Relaxed surfaces of Ba2Y2Sc6In4O3 (I4mm)

Miller indices refer to the conventional cell with roughly a = 4.6 Å, c = 36.5 Å. A slab's termination, or an adsorbate's site, needn't be the most stable one. Unless it was free, the lattice is the bulk crystal's, which may come from another functional.

A (110) slab with Ba2In4Sc12O7 beyond the crystal's formula (Ba6In12O13Sc24Y4, net moment 4.9 μB), relaxed in r2SCAN:
59
Lattice="6.5419 0 0 -3.271 18.2608 0 0 0 28.8838" pbc="T T F"
Sc 3.271 16.099 7.947
In 0 16.112 8.23
O 3.271 14.228 8.534
O 3.271 17.99 8.541
Sc -1.63 13.907 9.64
Sc 1.63 13.907 9.64
Sc -1.638 18.247 9.657
Sc 1.638 18.247 9.657
Ba 0 10.883 10.884
Ba 3.271 7.848 11.006
In 3.271 11.763 11.119
Sc 3.271 2.225 11.186
O 3.271 0.005 11.32
In 0 2.151 11.279
O 0 13.941 11.323
Sc 0 16.069 11.334
O 3.271 4.225 11.423
In 3.271 16.073 11.403
Y 1.61 4.602 12.722
Y 4.932 4.602 12.722
Sc -1.642 13.71 12.846
Sc 1.642 13.71 12.846
Sc 1.622 0.04 12.866
Sc 4.92 0.04 12.866
Sc 0 2.188 14.442
In 3.271 2.199 14.442
O 0 4.328 14.442
In 3.271 6.809 14.442
Ba 0 8.02 14.442
Ba 3.271 10.659 14.442
In 0 11.759 14.442
O 3.271 13.894 14.442
Sc 3.271 16.039 14.442
In 0 16.062 14.442
O 3.271 18.237 14.442
Sc 1.622 0.04 16.018
Sc 4.92 0.04 16.018
Sc -1.642 13.71 16.038
Sc 1.642 13.71 16.038
Y 1.61 4.602 16.162
Y 4.932 4.602 16.162
O 3.271 4.225 17.461
Sc 0 16.069 17.55
In 3.271 16.073 17.48
O 3.271 0.005 17.564
In 0 2.151 17.605
O 0 13.941 17.561
Sc 3.271 2.225 17.698
In 3.271 11.763 17.765
Ba 3.271 7.848 17.877
Ba 0 10.883 18
Sc -1.63 13.907 19.243
Sc 1.63 13.907 19.243
Sc -1.638 18.247 19.227
Sc 1.638 18.247 19.227
O 3.271 14.228 20.35
O 3.271 17.99 20.342
In 0 16.112 20.654
Sc 3.271 16.099 20.937
